Relaxed structures from a DFT study of these cases:
- solid Ru(C12H12) (C12H12 has SMILES c1c[cH-]c(CCc2ccc[cH-]2)c1); molecular crystal, 8 formula units per primitive cell, hypothetical packing copied from the Fe analogue
- gaseous Ru(C12H12) (C12H12 has SMILES c1c[cH-]c(CCc2ccc[cH-]2)c1); 8 formula units per primitive cell, hypothetical packing copied from the Fe analogue

They can include metastable forms, forms that only their symmetry keeps from distorting, and reference structures, such as a clean host or a free molecule. Many lattices were held, and may come from another functional.

The crystal (Ru(C12H12)), relaxed in rev-vdW-DF2 with the lattice free:
{"group": "Pbca", "cell": {"a": 7.594, "b": 12.322, "c": 19.588}, "sites": [["C", "8c", 0.0188, 0.7095, 0.2899], ["C", "8c", 0.0578, 0.0819, 0.7119], ["C", "8c", 0.0859, 0.7343, 0.9707], ["C", "8c", 0.0972, 0.193, 0.6928], ["C", "8c", 0.1085, 0.66, 0.3543], ["C", "8c", 0.1383, 0.6298, 0.9956], ["C", "8c", 0.1641, 0.0102, 0.6713], ["C", "8c", 0.169, 0.7467, 0.4051], ["C", "8c", 0.22, 0.16, 0.8917], ["C", "8c", 0.227, 0.5756, 0.6277], ["C", "8c", 0.2352, 0.1879, 0.6418], ["C", "8c", 0.2419, 0.0835, 0.947], ["H", "8c", 0.0088, 0.2114, 0.0051], ["H", "8c", 0.0114, 0.609, 0.3812], ["H", "8c", 0.0419, 0.558, 0.7509], ["H", "8c", 0.0556, 0.1456, 0.2374], ["H", "8c", 0.0927, 0.5904, 0.0423], ["H", "8c", 0.121, 0.7386, 0.2544], ["H", "8c", 0.1293, 0.5465, 0.5914], ["H", "8c", 0.1391, 0.148, 0.8464], ["H", "8c", 0.1644, 0.578, 0.1745], ["H", "8c", 0.1771, 0.005, 0.952], ["H", "8c", 0.2049, 0.7432, 0.1157], ["H", "8c", 0.2172, 0.6053, 0.3391], ["Ru", "8c", 0.0057, 0.6181, 0.8937]]}

A free molecule (12 C, 12 H and 1 Ru atoms), relaxed in rev-vdW-DF2:
25
pbc="F F F"
H 0.602 -0.118 2.595
H 1.146 -1.779 2.338
H -0.816 -2.332 1.004
H -1.428 -1.452 2.407
H 2.203 -0.291 -2.656
H 2.52 2.082 -1.375
H -2.281 0.649 -2.636
H -1.993 2.694 -0.874
H 1.326 -2.112 -0.851
H 1.83 1.725 1.224
H -1.825 -1.671 -1.305
H -1.367 1.641 1.543
C 0.63 -0.932 1.851
C -0.829 -1.34 1.486
C 1.991 -0.095 -1.608
C 2.163 1.156 -0.931
C -2.013 0.558 -1.587
C -1.856 1.637 -0.658
C 1.549 -1.067 -0.642
C 1.822 0.961 0.449
C -1.797 -0.67 -0.877
C -1.549 1.075 0.631
C 1.404 -0.413 0.64
C -1.472 -0.364 0.502
Ru 0.04 0.458 -0.672
